Relaxed point defects in Fr3WSe3As (Pnma)

Each is one defect in a periodic cell, named by the atoms that it adds and removes. Nearby atoms may have rearranged, and its site needn't be the most stable one. Unless it was free, the lattice is the bulk crystal's, which may come from another functional.

One Se vacancy (As8Fr24Se23W8), relaxed in r2SCAN:
63
Lattice="10.5075 0 10.4014 -21.015 0 0 -10.5075 -12.2258 -20.8029" pbc="T T T"
Se -8.532 -11.271 -16.182
Se -19.221 -11.129 -16.059
W -18.087 -9.169 -15.365
W -7.991 -9.169 -15.271
Fr -4.855 -11.761 -13.504
Fr -15.29 -11.737 -13.392
As -17.986 -9.169 -13.083
As -7.352 -9.169 -13.084
As -23.272 -9.169 -12.939
As -12.775 -9.169 -12.802
Fr -20.556 -11.753 -12.576
Fr -10.027 -11.68 -12.548
W -23.39 -9.169 -10.657
W -12.886 -9.169 -10.526
Se -3.504 -11.135 -9.984
Se -24.519 -7.204 -9.984
Se -14.023 -11.127 -9.837
Se -21.185 -9.169 -9.764
Se -14.023 -7.212 -9.837
Se -10.664 -9.169 -9.676
Fr -6.829 -9.169 -9.441
Fr -17.427 -9.169 -9.317
Fr -21.466 -5.649 -8.261
Fr -10.994 -5.604 -8.231
Fr -5.73 -5.651 -7.379
Fr -16.197 -5.479 -7.429
Fr -11.937 -9.169 -6.132
Fr -1.502 -9.169 -6.07
Se -5.369 -9.169 -5.83
Se -19.04 -7.068 -5.78
Se -8.713 -7.21 -5.657
Se -1.76 -5.064 -4.715
Se -12.288 -4.981 -4.727
Se -5.109 -3.109 -4.543
Se -15.617 -3.004 -4.543
Fr -19.426 -3.131 -4.257
Fr -8.919 -2.982 -4.257
Fr -15.362 -6.577 -3.102
Fr -4.782 -6.602 -2.991
Fr -10.048 -6.585 -2.174
Fr 0.48 -6.659 -2.146
Fr -14.179 -3.106 -0.972
Fr -3.672 -3.007 -0.972
Se 0.125 -3.082 -0.695
Se -10.382 -3.031 -0.695
Se -7.043 -5.005 -0.483
Se 3.48 -5.031 -0.496
Se -17.551 -1.108 -0.483
Se -7.028 -1.082 -0.496
W 2.332 -3.078 0.184
W -8.175 -3.035 0.184
Fr -0.451 -0.464 2.141
Fr -10.994 -0.508 2.171
As 2.205 -3.091 2.463
As -8.302 -3.021 2.463
As -13.508 -3.12 2.715
As -3.001 -2.993 2.715
Fr -16.197 -0.633 2.972
Fr -5.73 -0.462 3.023
W 7.613 -3.107 4.995
W -2.895 -3.006 4.995
Se -12.288 -1.132 5.674
Se -1.76 -1.049 5.686
